Relaxed crystal structures

Mg2PbSnP4 (I-4), relaxed in r2SCAN:
{"group": "I-4", "cell": {"a": 5.93, "c": 11.687}, "sites": [["Mg", "2a", 0, 0, 0], ["Mg", "2c", 0, 0.5, 0.25], ["Sn", "2b", 0, 0, 0.5], ["Pb", "2d", 0, 0.5, 0.75], ["P", "8g", 0.2466, 0.2574, 0.1217]]}
